Relaxed crystal structures

SrPd3Ti4O12 (Im-3), relaxed in HSE06:
{"group": "Im-3", "cell": {"a": 7.503}, "sites": [["Sr", "2a", 0, 0, 0], ["Pd", "6b", 0, 0.5, 0.5], ["Ti", "8c", 0.25, 0.25, 0.25], ["O", "24g", 0, 0.2974, 0.1818]]}

Rb2Ce2Ti3O10 (Cmce), relaxed in HSE06:
{"group": "Cmce", "cell": {"a": 5.48, "b": 30.745, "c": 5.492}, "sites": [["Rb", "8f", 0, 0.2068, 0.4842], ["Ce", "8f", 0, 0.0695, 0.4987], ["Ti", "4a", 0, 0, 0], ["Ti", "8f", 0, 0.1352, 0.0022], ["O", "8e", 0.25, 0.1277, 0.25], ["O", "8e", 0.25, 0.3826, 0.25], ["O", "8e", 0.25, 0.4889, 0.25], ["O", "8f", 0, 0.0605, 0.0695], ["O", "8f", 0, 0.1912, 0.9752]]}

La2Cu2Ti3O10 (Cmce), relaxed in HSE06:
{"group": "Cmce", "cell": {"a": 5.417, "b": 28.875, "c": 5.438}, "sites": [["Cu", "8c", 0.25, 0.25, 0], ["La", "8f", 0, 0.0747, 0.4992], ["Ti", "4a", 0, 0, 0], ["Ti", "8f", 0, 0.1451, 0.0037], ["O", "8e", 0.25, 0.1349, 0.25], ["O", "8e", 0.25, 0.3728, 0.25], ["O", "8e", 0.25, 0.4912, 0.25], ["O", "8f", 0, 0.0658, 0.0509], ["O", "8f", 0, 0.2069, 0.9808]]}

La2Cu2Ti3O10 (Cmce), relaxed in HSE06:
{"group": "Cmce", "cell": {"a": 29.101, "b": 5.39, "c": 5.392}, "sites": [["La", "8d", 0.4253, 0, 0], ["Cu", "8c", 0.25, 0.25, 0], ["Ti", "4a", 0, 0, 0], ["Ti", "8d", 0.1453, 0, 0], ["O", "8d", 0.0657, 0, 0], ["O", "8d", 0.2069, 0, 0], ["O", "8f", 0, 0.1906, 0.3094], ["O", "16g", 0.1308, 0.2461, 0.7461]]}

La2Au2Ti3O10 (Cmce), relaxed in HSE06:
{"group": "Cmce", "cell": {"a": 29.831, "b": 5.463, "c": 5.474}, "sites": [["La", "8d", 0.4281, 0, 0], ["Au", "8c", 0.25, 0.25, 0], ["Ti", "4a", 0, 0, 0], ["Ti", "8d", 0.1384, 0, 0], ["O", "8d", 0.0636, 0, 0], ["O", "8d", 0.1984, 0, 0], ["O", "8f", 0, 0.1947, 0.3052], ["O", "16g", 0.1254, 0.2463, 0.7463]]}

Cu2ThTi2O7 (Cmcm), relaxed in HSE06:
{"group": "Cmcm", "cell": {"a": 20.74, "b": 5.386, "c": 5.357}, "sites": [["Cu", "8d", 0.25, 0.25, 0], ["Th", "4c", 0, 0.241, 0.25], ["Ti", "8g", 0.1029, 0.7517, 0.25], ["O", "4c", 0, 0.8016, 0.25], ["O", "8e", 0.09, 0, 0], ["O", "8e", 0.425, 0, 0], ["O", "8g", 0.1893, 0.7213, 0.25]]}

Cu2ThTi2O7 (Pnnm), relaxed in HSE06:
{"group": "Pnnm", "cell": {"a": 5.379, "b": 5.376, "c": 20.708}, "sites": [["Cu", "8h", 0.2502, 0.0433, 0.2493], ["Th", "4g", 0.2433, 0.257, 0], ["Ti", "8h", 0.2479, 0.7482, 0.1032], ["O", "4e", 0, 0, 0.079], ["O", "4e", 0, 0, 0.4172], ["O", "4f", 0, 0.5, 0.0988], ["O", "4f", 0, 0.5, 0.4287], ["O", "4g", 0.2051, 0.697, 0], ["O", "8h", 0.2295, 0.2909, 0.3108]]}

Cu2ThTi2O7 (C2/m), relaxed in HSE06:
{"group": "C2/m", "cell": {"a": 5.377, "b": 20.722, "c": 5.375, "beta": 90.26}, "sites": [["Th", "4i", 0.2574, 0, 0.2437], ["Cu", "8j", 0.0463, 0.2493, 0.2527], ["Ti", "8j", 0.7485, 0.1031, 0.2479], ["O", "4i", 0.6958, 0, 0.2097], ["O", "8j", 0.7939, 0.1891, 0.2611], ["O", "4g", 0, 0.0779, 0], ["O", "4g", 0, 0.4021, 0], ["O", "4h", 0, 0.4158, 0.5], ["O", "4h", 0, 0.0716, 0.5]]}

Cu2ThTi2O7 (P42212), relaxed in HSE06:
{"group": "P4_22_12", "cell": {"a": 5.377, "c": 20.706}, "sites": [["Cu", "8g", 0.2502, 0.5401, 0.2493], ["Th", "4f", 0.2569, 0.2569, 0.5], ["Ti", "8g", 0.2476, 0.2485, 0.1032], ["O", "4e", 0.2007, 0.2007, 0], ["O", "8g", 0.2731, 0.2879, 0.1892], ["O", "4c", 0, 0, 0.0989], ["O", "4c", 0, 0, 0.4286], ["O", "4d", 0, 0.5, 0.0803], ["O", "4d", 0, 0.5, 0.4185]]}

Cu2ThTi2O7 (Cmcm), relaxed in HSE06:
{"group": "Cmcm", "cell": {"a": 20.32, "b": 5.356, "c": 5.37}, "sites": [["Cu", "8e", 0.2838, 0, 0], ["Th", "4c", 0, 0.2441, 0.25], ["Ti", "8g", 0.1071, 0.7556, 0.25], ["O", "4c", 0, 0.8103, 0.25], ["O", "8e", 0.0946, 0, 0], ["O", "8e", 0.4248, 0, 0], ["O", "8g", 0.1968, 0.7344, 0.25]]}
